Relaxed surfaces of Tl2SiF6 (Fm-3m)

Miller indices refer to the conventional cell with roughly a = 8.5 Å. A slab's termination, or an adsorbate's site, needn't be the most stable one. Unless it was free, the lattice is the bulk crystal's, which may come from another functional.

A (111) slab (18 F, 3 Si and 6 Tl atoms), relaxed in r2SCAN+rVV10:
27
Lattice="5.8929 0 0 -2.9465 5.1034 0 0 0 26.4288" pbc="T T F"
Tl 2.946 1.701 7.3
F 0 1.397 7.416
F -1.737 4.405 7.416
F 1.737 4.405 7.416
Si 0 0 8.358
F 1.203 0.695 9.363
F 4.69 0.695 9.363
F 2.946 3.714 9.363
Tl 0 3.402 9.603
Tl 0 0 11.996
F -1.201 2.709 12.234
F 1.201 2.709 12.234
F 0 4.79 12.234
Si 0 3.402 13.214
F 0 2.015 14.195
F -1.201 4.096 14.195
F 1.201 4.096 14.195
Tl 2.946 1.701 14.433
Tl 0 3.402 16.826
F 1.743 1.007 17.066
F 4.149 1.007 17.066
F 2.946 3.09 17.066
Si 2.946 1.701 18.071
F 2.946 0.304 19.013
F 1.737 2.399 19.013
F 4.156 2.399 19.013
Tl 0 0 19.129

A (331) slab (36 F, 6 Si and 12 Tl atoms), relaxed in r2SCAN+rVV10:
54
Lattice="5.8929 0 0 2.9465 12.8433 0 0 0 26.2977" pbc="T T F"
F 1.223 1.214 7.343
F 4.67 1.214 7.343
Tl 2.946 3.42 7.971
F 5.893 3.124 8.165
Si 5.893 1.456 8.459
Tl 5.893 12.384 8.816
F 2.946 12.655 8.878
F 1.736 5.825 9.135
F 4.157 5.825 9.135
F 1.211 1.715 9.673
F 4.682 1.715 9.673
Tl 5.893 8.013 9.813
F 2.946 7.771 9.896
Si 2.946 6.127 10.27
F 2.946 4.471 10.693
Tl 5.893 4.076 10.855
F 4.69 10.542 10.895
F 7.096 10.542 10.895
F 1.743 6.412 11.455
F 4.15 6.412 11.455
Tl 5.893 0.039 11.733
F 5.893 12.464 11.686
Si 5.893 10.803 12.058
F 5.893 9.136 12.42
Tl 2.946 8.797 12.664
F 1.194 2.457 13.06
F 4.699 2.457 13.06
F 4.699 11.062 13.238
F 7.087 11.062 13.238
Tl 2.946 4.722 13.634
F 5.893 4.383 13.877
Si 5.893 2.716 14.24
Tl 2.946 0.637 14.565
F 5.893 1.055 14.612
F 1.743 7.107 14.843
F 4.15 7.107 14.843
F 1.203 2.977 15.403
F 4.69 2.977 15.403
Tl 5.893 9.443 15.443
F 2.946 9.048 15.604
Si 2.946 7.392 16.028
F 2.946 5.748 16.402
Tl 5.893 5.506 16.484
F 4.682 11.804 16.625
F 7.104 11.804 16.625
F 4.157 7.694 17.163
F 7.629 7.694 17.163
F 2.946 0.864 17.42
Tl 5.893 1.135 17.481
Si 5.893 12.064 17.838
F 5.893 10.395 18.133
Tl 2.946 10.099 18.327
F 4.67 12.306 18.955
F 7.116 12.306 18.955

A (551) slab (54 F, 9 Si and 18 Tl atoms), relaxed in r2SCAN+rVV10:
81
Lattice="5.8929 0 0 2.9465 21.0419 0 0 0 26.1143" pbc="T T F"
F 1.223 0.793 7.368
F 4.67 0.793 7.368
Tl 2.946 2.928 8.189
F 5.893 2.619 8.363
F 4.174 13.442 8.442
F 7.612 13.442 8.442
Si 5.893 0.93 8.502
Tl 5.893 20.029 8.678
F 2.946 20.297 8.767
Tl 5.893 15.573 9.252
F 2.946 15.289 9.391
F 1.734 5.233 9.566
F 4.159 5.233 9.566
Si 2.946 13.605 9.569
F 1.211 1.077 9.734
F 4.682 1.077 9.734
Tl 5.893 11.686 9.868
F 2.946 11.937 9.869
F 2.946 7.096 10.507
Tl 5.893 7.322 10.505
F 4.69 17.993 10.574
F 7.096 17.993 10.574
Si 2.946 5.423 10.722
F 4.159 13.78 10.798
F 7.627 13.78 10.798
F 2.946 3.737 10.986
Tl 5.893 3.316 11.123
F 5.893 19.834 11.537
Tl 2.946 20.249 11.627
Si 5.893 18.145 11.756
F 1.743 5.595 11.931
F 4.15 5.595 11.931
F 4.698 9.731 11.868
F 7.088 9.731 11.868
F 5.893 16.452 11.965
Tl 2.946 16.084 12.159
Tl 2.946 11.956 12.746
F 5.893 11.591 12.815
F 4.699 18.296 12.955
F 7.087 18.296 12.955
Si 5.893 9.902 13.057
F 1.194 1.508 13.16
F 4.699 1.508 13.16
F 5.893 8.213 13.299
Tl 2.946 7.848 13.368
Tl 2.946 3.72 13.955
F 5.893 3.352 14.149
F 4.698 10.073 14.246
F 7.088 10.073 14.246
F 4.15 14.209 14.183
F 7.636 14.209 14.183
Si 5.893 1.659 14.358
Tl 5.893 20.597 14.487
F 2.946 21.012 14.577
Tl 5.893 16.488 14.992
F 2.946 16.068 15.128
F 1.734 6.024 15.316
F 4.159 6.024 15.316
Si 2.946 14.381 15.392
F 1.203 1.811 15.54
F 4.69 1.811 15.54
Tl 5.893 12.482 15.609
F 2.946 12.708 15.608
F 2.946 7.867 16.245
Tl 5.893 8.118 16.246
F 4.682 18.727 16.38
F 7.104 18.727 16.38
Si 2.946 6.199 16.545
F 4.159 14.571 16.549
F 7.627 14.571 16.549
F 2.946 4.515 16.723
Tl 5.893 4.231 16.862
F 5.893 20.549 17.347
Tl 2.946 20.817 17.436
Si 5.893 18.874 17.612
F 1.719 6.362 17.673
F 4.174 6.362 17.673
F 5.893 17.185 17.752
Tl 2.946 16.876 17.925
F 4.67 19.011 18.746
F 7.116 19.011 18.746

A (110) slab (24 F, 4 Si and 8 Tl atoms), relaxed in r2SCAN+rVV10:
36
Lattice="5.8929 0 0 0 8.3338 0 0 0 25.6415" pbc="T T F"
F 1.223 0 7.333
F 4.67 0 7.333
Tl 2.946 1.969 8.415
Tl 2.946 6.365 8.415
Si 0 0 8.479
F 0 1.694 8.539
F 0 6.64 8.539
F 1.213 0 9.715
F 4.68 0 9.715
F 1.743 4.167 10.063
F 4.15 4.167 10.063
F 2.946 2.464 11.247
F 2.946 5.87 11.247
Si 2.946 4.167 11.257
Tl 0 2.075 11.382
Tl 0 6.259 11.382
F 1.752 4.167 12.464
F 4.141 4.167 12.464
F 1.194 0 13.178
F 4.699 0 13.178
Tl 2.946 2.092 14.26
Tl 2.946 6.242 14.26
Si 0 0 14.385
F 0 1.703 14.395
F 0 6.631 14.395
F 1.203 0 15.578
F 4.69 0 15.578
F 1.733 4.167 15.926
F 4.16 4.167 15.926
F 2.946 2.473 17.102
F 2.946 5.861 17.102
Tl 0 2.198 17.226
Si 2.946 4.167 17.163
Tl 0 6.136 17.226
F 1.724 4.167 18.308
F 4.169 4.167 18.308
